Relaxed surfaces of Sc2CoNi2Si (Amm2)

Miller indices refer to the conventional cell with roughly a = 7.7 Å, b = 4.9 Å, c = 8.7 Å. A slab's termination, or an adsorbate's site, needn't be the most stable one. Unless it was free, the lattice is the bulk crystal's, which may come from another functional.

A (101) slab (8 Co, 16 Ni, 16 Sc and 8 Si atoms), relaxed in RPBE with the first 33 atoms held:
48
Lattice="5.0653 0 0 0 11.6498 0 0 0 26.1689" pbc="T T F"
Sc 0 8.053 6.345
Ni 1.264 5.379 6.782
Ni 3.801 5.379 6.782
Sc 2.533 2.731 6.922
Ni 0 10.659 7.2
Si 0 1.283 7.434
Si 2.533 7.197 7.492
Ni 0 3.604 7.877
Sc 2.533 11.264 7.949
Co 1.233 8.882 8.435
Co 3.832 8.882 8.435
Sc 0 6.336 8.843
Sc 2.533 4.654 9.119
Ni 1.27 2.008 9.401
Ni 3.795 2.008 9.401
Sc 0 11.018 9.724
Ni 2.533 7.266 9.901
Si 2.533 9.645 10.318
Si 0 3.874 10.379
Ni 2.533 0.388 10.832
Sc 0 8.244 10.973
Co 1.294 5.649 11.33
Co 3.771 5.649 11.33
Sc 2.533 3.051 11.688
Sc 0 1.362 11.98
Ni 1.262 10.386 12.291
Ni 3.803 10.386 12.291
Sc 2.533 7.746 12.614
Ni 0 3.995 12.791
Si 0 6.374 13.208
Si 2.533 0.603 13.269
Ni 0 8.766 13.722
Sc 2.533 4.973 13.863
Co 1.209 2.385 14.266
Co 3.856 2.385 14.266
Sc 0 11.41 14.55
Sc 2.533 9.739 14.803
Ni 1.279 7.134 15.194
Ni 3.786 7.134 15.194
Sc 0 4.636 15.613
Ni 2.533 0.764 15.763
Si 2.533 3.096 16.093
Si 0 8.896 16.11
Ni 2.533 5.372 16.409
Sc 0 1.613 16.736
Co 1.28 10.642 16.825
Co 3.786 10.642 16.825
Sc 2.533 8.153 17.314

A (101) slab (8 Co, 16 Ni, 16 Sc and 8 Si atoms), relaxed in RPBE with the first 33 atoms held:
48
Lattice="5.0653 0 0 0 11.6498 0 0 0 26.1689" pbc="T T F"
Sc 2.533 8.15 6.357
Co 1.28 10.647 6.847
Co 3.785 10.647 6.847
Sc 0 1.618 6.957
Ni 2.533 5.366 7.266
Si 2.533 3.089 7.59
Si 0 8.898 7.557
Ni 2.533 0.761 7.917
Sc 0 4.627 8.068
Ni 1.278 7.134 8.474
Ni 3.787 7.134 8.474
Sc 2.533 9.736 8.866
Sc 0 11.406 9.126
Co 1.239 2.377 9.449
Co 3.827 2.377 9.449
Sc 2.533 4.973 9.806
Ni 0 8.766 9.947
Si 2.533 0.603 10.4
Si 0 6.374 10.461
Ni 0 3.995 10.878
Sc 2.533 7.746 11.055
Ni 1.262 10.386 11.378
Ni 3.803 10.386 11.378
Sc 0 1.362 11.688
Sc 2.533 3.051 11.98
Co 1.294 5.649 12.339
Co 3.771 5.649 12.339
Sc 0 8.244 12.696
Ni 2.533 0.388 12.837
Si 0 3.874 13.29
Si 2.533 9.645 13.351
Ni 2.533 7.266 13.768
Sc 0 11.018 13.945
Ni 1.291 1.996 14.307
Ni 3.775 1.996 14.307
Sc 2.533 4.648 14.556
Sc 0 6.333 14.826
Co 1.233 8.882 15.233
Co 3.832 8.882 15.233
Sc 2.533 11.262 15.726
Ni 0 3.601 15.798
Si 2.533 7.196 16.177
Si 0 1.278 16.252
Ni 0 10.653 16.473
Sc 2.533 2.734 16.766
Ni 1.263 5.38 16.89
Ni 3.802 5.38 16.89
Sc 0 8.05 17.324

A (101) slab with N added as an adsorbate (8 Co, 1 N, 16 Ni, 16 Sc and 8 Si atoms), relaxed in RPBE with the first 33 atoms held:
49
Lattice="5.0653 0 0 0 11.6498 0 0 0 26.1689" pbc="T T F"
Sc 0 8.053 6.345
Ni 1.264 5.379 6.782
Ni 3.801 5.379 6.782
Sc 2.533 2.731 6.922
Ni 0 10.659 7.2
Si 0 1.283 7.434
Si 2.533 7.197 7.492
Ni 0 3.604 7.877
Sc 2.533 11.264 7.949
Co 1.233 8.882 8.435
Co 3.832 8.882 8.435
Sc 0 6.336 8.843
Sc 2.533 4.654 9.119
Ni 1.27 2.008 9.401
Ni 3.795 2.008 9.401
Sc 0 11.018 9.724
Ni 2.533 7.266 9.901
Si 2.533 9.645 10.318
Si 0 3.874 10.379
Ni 2.533 0.388 10.832
Sc 0 8.244 10.973
Co 1.294 5.649 11.33
Co 3.771 5.649 11.33
Sc 2.533 3.051 11.688
Sc 0 1.362 11.98
Ni 1.262 10.386 12.291
Ni 3.803 10.386 12.291
Sc 2.533 7.746 12.614
Ni 0 3.995 12.791
Si 0 6.374 13.208
Si 2.533 0.603 13.269
Ni 0 8.766 13.722
Sc 2.533 4.973 13.863
Co 1.216 2.365 14.287
Co 3.85 2.365 14.287
Sc 0 11.427 14.505
Sc 2.533 9.731 14.839
Ni 1.281 7.151 15.198
Ni 3.785 7.151 15.198
Sc 0 4.635 15.603
Ni 2.533 0.736 15.725
Si 2.533 3.087 16.107
Si 0 8.953 16.079
Ni 2.533 5.354 16.387
Sc 0 1.581 16.75
Co 1.278 10.634 16.994
Co 3.787 10.633 16.994
Sc 2.533 8.018 17.446
N 2.533 9.947 18.037

A (101) slab with N added as an adsorbate (8 Co, 1 N, 16 Ni, 16 Sc and 8 Si atoms), relaxed in RPBE with the first 33 atoms held:
49
Lattice="5.0653 0 0 0 11.6498 0 0 0 26.1689" pbc="T T F"
Sc 0 8.053 6.345
Ni 1.264 5.379 6.782
Ni 3.801 5.379 6.782
Sc 2.533 2.731 6.922
Ni 0 10.659 7.2
Si 0 1.283 7.434
Si 2.533 7.197 7.492
Ni 0 3.604 7.877
Sc 2.533 11.264 7.949
Co 1.233 8.882 8.435
Co 3.832 8.882 8.435
Sc 0 6.336 8.843
Sc 2.533 4.654 9.119
Ni 1.27 2.008 9.401
Ni 3.795 2.008 9.401
Sc 0 11.018 9.724
Ni 2.533 7.266 9.901
Si 2.533 9.645 10.318
Si 0 3.874 10.379
Ni 2.533 0.388 10.832
Sc 0 8.244 10.973
Co 1.294 5.649 11.33
Co 3.771 5.649 11.33
Sc 2.533 3.051 11.688
Sc 0 1.362 11.98
Ni 1.262 10.386 12.291
Ni 3.803 10.386 12.291
Sc 2.533 7.746 12.614
Ni 0 3.995 12.791
Si 0 6.374 13.208
Si 2.533 0.603 13.269
Ni 0 8.766 13.722
Sc 2.533 4.973 13.863
Co 1.219 2.416 14.25
Co 3.846 2.416 14.25
Sc 0 11.563 14.743
Sc 2.533 9.734 14.791
Ni 1.286 7.094 15.167
Ni 3.779 7.094 15.167
Sc 0 4.692 15.572
Ni 2.533 0.739 15.717
Si 2.533 3.076 16.096
Si 0 8.8 16.11
Ni 2.533 5.345 16.416
Sc 0 1.981 16.946
Co 1.311 10.45 16.922
Co 3.754 10.45 16.922
N 0 0.055 17.039
Sc 2.533 8.01 17.336

A (101) slab with N added as an adsorbate (8 Co, 1 N, 16 Ni, 16 Sc and 8 Si atoms), relaxed in RPBE with the first 33 atoms held:
49
Lattice="5.0653 0 0 0 11.6498 0 0 0 26.1689" pbc="T T F"
Sc 2.533 8.15 6.357
Co 1.28 10.647 6.847
Co 3.785 10.647 6.847
Sc 0 1.618 6.957
Ni 2.533 5.366 7.266
Si 2.533 3.089 7.59
Si 0 8.898 7.557
Ni 2.533 0.761 7.917
Sc 0 4.627 8.068
Ni 1.278 7.134 8.474
Ni 3.787 7.134 8.474
Sc 2.533 9.736 8.866
Sc 0 11.406 9.126
Co 1.239 2.377 9.449
Co 3.827 2.377 9.449
Sc 2.533 4.973 9.806
Ni 0 8.766 9.947
Si 2.533 0.603 10.4
Si 0 6.374 10.461
Ni 0 3.995 10.878
Sc 2.533 7.746 11.055
Ni 1.262 10.386 11.378
Ni 3.803 10.386 11.378
Sc 0 1.362 11.688
Sc 2.533 3.051 11.98
Co 1.294 5.649 12.339
Co 3.771 5.649 12.339
Sc 0 8.244 12.696
Ni 2.533 0.388 12.837
Si 0 3.874 13.29
Si 2.533 9.645 13.351
Ni 2.533 7.266 13.768
Sc 0 11.018 13.945
Ni 1.234 2.003 14.215
Ni 3.73 1.997 14.258
Sc 2.521 4.582 14.637
Sc 0.001 6.33 14.824
Co 1.253 8.893 15.216
Co 3.865 8.905 15.249
Ni 5.035 3.641 15.778
Sc 2.597 11.206 15.819
Si 4.864 1.385 16.206
Si 2.541 7.21 16.167
Ni 0.134 10.714 16.531
Sc 2.237 2.486 16.92
Ni 1.26 5.405 16.906
Ni 3.799 5.413 16.913
N 1.246 0.674 17.05
Sc 0.004 8.079 17.306
